Relaxed surfaces of CoAl2O4 (Fd-3m)

Miller indices refer to the conventional cell with roughly a = 8.1 Å. A slab's termination, or an adsorbate's site, needn't be the most stable one. Unless it was free, the lattice is the bulk crystal's, which may come from another functional.

A (100) slab with H added as an adsorbate (24 Al, 12 Co, 1 H and 48 O atoms, net moment 1.7 μB), relaxed in RPBE with the first 43 atoms held:
85
Lattice="8.2386 0 0 0 8.2386 0 0 0 26.3779" pbc="T T F"
Co 7.209 1.03 6.113
O 2.201 0.202 6.698
O 3.978 1.858 6.698
O 6.379 4.263 6.699
O 8.039 6.035 6.699
O 0.157 2.224 6.808
O 6.021 8.074 6.808
O 1.881 3.94 6.917
O 4.298 6.359 6.917
Al 2.15 2.068 6.953
Al 0.008 4.208 6.952
Al 6.171 6.09 6.952
Al 4.029 8.23 6.953
Co 5.152 3.088 7.618
Co 1.027 7.211 7.618
O 1.914 2.17 8.813
O 0.111 3.974 8.814
Al 2.082 4.143 8.802
Al 4.097 6.156 8.802
O 6.068 6.324 8.814
O 4.265 8.128 8.813
Al 6.184 0.004 8.905
Al 8.233 2.056 8.905
O 4.02 4.217 8.933
O 2.159 6.081 8.933
O 8.124 0.117 8.95
O 6.294 1.943 8.95
Co 3.089 1.03 9.927
Co 7.209 5.149 9.924
O 6.305 0.127 10.817
O 8.112 1.933 10.817
O 2.186 4.245 10.774
O 3.993 6.053 10.774
Al 6.168 2.064 10.91
Al 4.118 4.115 10.881
Al 2.061 6.184 10.881
Al 0.011 8.234 10.91
O 4.238 2.179 11.039
O 6.053 3.994 11.027
O 0.126 6.304 11.027
O 1.941 8.119 11.039
Co 1.058 3.089 11.939
Co 5.121 7.209 11.939
O 6.062 2.187 12.862
O 4.227 4 12.854
O 1.939 6.289 12.852
O 0.125 8.125 12.864
Al 4.129 2.063 12.994
Al 6.152 4.122 12.955
O 8.116 4.241 13.044
Al 0.003 6.199 12.954
Al 2.062 8.222 12.994
O 3.991 0.128 13.109
O 2.175 1.944 13.116
O 6.305 6.052 13.074
Co 7.222 1.048 13.994
Co 3.071 5.135 13.991
O 2.158 0.104 14.944
O 4.014 1.962 14.943
Al 8.229 4.128 14.89
O 6.31 4.223 14.916
O 8.136 6.046 14.914
Al 2.088 2.03 15.025
Al 6.195 6.165 15.002
Al 4.104 0.015 15.067
O 4.264 6.284 15.089
O 6.073 8.094 15.088
O 0.127 2.243 15.197
O 1.877 3.991 15.196
Co 5.155 3.122 16.269
Co 0.995 7.2 16.274
Al 6.177 0.061 16.956
Al 8.151 1.98 17.049
O 2.052 2.073 16.983
Al 2.144 4.201 17.047
Al 4.056 6.181 16.955
O 6.058 6.31 17.046
O 4.285 8.071 16.99
O 6.32 1.896 17.222
O 2.222 6.032 17.228
O 8.04 0.166 17.257
O 3.959 4.321 17.255
H 2.691 1.434 17.362
O 0.381 3.737 17.584
Co 7.317 5.063 17.664

A (100) slab with Cl added as an adsorbate (24 Al, 1 Cl, 12 Co and 48 O atoms, net moment 1 μB), relaxed in RPBE with the first 43 atoms held:
85
Lattice="8.2386 0 0 0 8.2386 0 0 0 26.3779" pbc="T T F"
Co 7.209 1.03 6.113
O 2.201 0.202 6.698
O 3.978 1.858 6.698
O 6.379 4.263 6.699
O 8.039 6.035 6.699
O 0.157 2.224 6.808
O 6.021 8.074 6.808
O 1.881 3.94 6.917
O 4.298 6.359 6.917
Al 2.15 2.068 6.953
Al 0.008 4.208 6.952
Al 6.171 6.09 6.952
Al 4.029 8.23 6.953
Co 5.152 3.088 7.618
Co 1.027 7.211 7.618
O 1.914 2.17 8.813
O 0.111 3.974 8.814
Al 2.082 4.143 8.802
Al 4.097 6.156 8.802
O 6.068 6.324 8.814
O 4.265 8.128 8.813
Al 6.184 0.004 8.905
Al 8.233 2.056 8.905
O 4.02 4.217 8.933
O 2.159 6.081 8.933
O 8.124 0.117 8.95
O 6.294 1.943 8.95
Co 3.089 1.03 9.927
Co 7.209 5.149 9.924
O 6.305 0.127 10.817
O 8.112 1.933 10.817
O 2.186 4.245 10.774
O 3.993 6.053 10.774
Al 6.168 2.064 10.91
Al 4.118 4.115 10.881
Al 2.061 6.184 10.881
Al 0.011 8.234 10.91
O 4.238 2.179 11.039
O 6.053 3.994 11.027
O 0.126 6.304 11.027
O 1.941 8.119 11.039
Co 1.058 3.089 11.939
Co 5.121 7.209 11.939
O 6.052 2.181 12.846
O 4.234 3.999 12.835
O 1.945 6.299 12.835
O 0.127 8.117 12.846
Al 4.117 2.063 12.998
Al 6.17 4.116 12.972
Al 0.009 6.182 12.973
Al 2.062 8.235 12.998
O 3.992 0.127 13.096
O 2.187 1.933 13.096
O 8.112 4.246 13.056
O 6.305 6.052 13.056
Co 3.089 5.149 13.949
Co 7.209 1.03 13.952
O 2.163 0.103 14.945
O 4.016 1.958 14.945
O 6.281 4.223 14.91
O 8.136 6.075 14.91
O 0.111 2.202 15.04
O 1.917 4.009 15.04
Al 8.22 4.137 14.994
Al 6.196 6.162 14.994
O 4.26 6.29 15.039
O 6.067 8.097 15.04
Al 4.105 0.015 15.076
Al 2.074 2.045 15.075
Co 5.139 3.08 16.259
Co 1.039 7.219 16.259
Al 6.194 0.049 16.91
Al 8.223 2.01 16.91
Al 2.109 4.135 16.91
Al 4.071 6.164 16.91
O 1.846 2.273 16.958
O 0.089 4.03 16.971
O 6.088 6.269 16.968
O 4.332 8.025 16.958
O 8.052 0.157 17.138
O 6.365 1.902 17.135
O 3.962 4.306 17.138
O 2.217 5.993 17.136
Co 7.206 5.148 18.092
Cl 7.198 5.147 20.214

A (100) slab (24 Al, 12 Co and 48 O atoms, net moment 1.5 μB), relaxed in RPBE with the first 43 atoms held:
84
Lattice="8.2386 0 0 0 8.2386 0 0 0 26.3779" pbc="T T F"
Co 7.209 1.03 6.113
O 2.201 0.202 6.698
O 3.978 1.858 6.698
O 6.379 4.263 6.699
O 8.039 6.035 6.699
O 0.157 2.224 6.808
O 6.021 8.074 6.808
O 1.881 3.94 6.917
O 4.298 6.359 6.917
Al 2.15 2.068 6.953
Al 0.008 4.208 6.952
Al 6.171 6.09 6.952
Al 4.029 8.23 6.953
Co 5.152 3.088 7.618
Co 1.027 7.211 7.618
O 1.914 2.17 8.813
O 0.111 3.974 8.814
Al 2.082 4.143 8.802
Al 4.097 6.156 8.802
O 6.068 6.324 8.814
O 4.265 8.128 8.813
Al 6.184 0.004 8.905
Al 8.233 2.056 8.905
O 4.02 4.217 8.933
O 2.159 6.081 8.933
O 8.124 0.117 8.95
O 6.294 1.943 8.95
Co 3.089 1.03 9.927
Co 7.209 5.149 9.924
O 6.305 0.127 10.817
O 8.112 1.933 10.817
O 2.186 4.245 10.774
O 3.993 6.053 10.774
Al 6.168 2.064 10.91
Al 4.118 4.115 10.881
Al 2.061 6.184 10.881
Al 0.011 8.234 10.91
O 4.238 2.179 11.039
O 6.053 3.994 11.027
O 0.126 6.304 11.027
O 1.941 8.119 11.039
Co 1.058 3.089 11.939
Co 5.121 7.209 11.939
O 4.238 4 12.839
O 1.941 6.298 12.839
O 6.053 2.185 12.85
O 0.126 8.113 12.85
Al 4.118 2.064 12.997
Al 6.168 4.115 12.968
Al 0.011 6.184 12.968
Al 2.061 8.234 12.997
O 3.993 0.126 13.104
O 2.186 1.934 13.105
O 8.112 4.246 13.061
O 6.305 6.052 13.061
Co 7.209 1.03 13.954
Co 3.09 5.149 13.951
O 2.159 0.098 14.945
O 4.02 1.962 14.945
O 6.294 4.236 14.928
O 8.123 6.062 14.928
Al 8.233 4.123 14.973
Al 6.184 6.175 14.973
Al 4.097 0.024 15.076
Al 2.083 2.037 15.076
O 0.111 2.205 15.064
O 1.915 4.01 15.065
O 4.265 6.289 15.065
O 6.068 8.093 15.064
Co 5.152 3.092 16.26
Co 1.027 7.206 16.259
Al 6.172 0.089 16.926
Al 0.008 1.97 16.926
Al 2.151 4.111 16.926
Al 4.028 6.188 16.926
O 1.881 2.24 16.961
O 4.299 8.059 16.961
O 0.156 3.957 17.067
O 6.022 6.342 17.067
O 8.039 0.143 17.18
O 6.379 1.916 17.179
O 3.978 4.321 17.182
O 2.201 5.977 17.182
Co 7.208 5.149 17.764
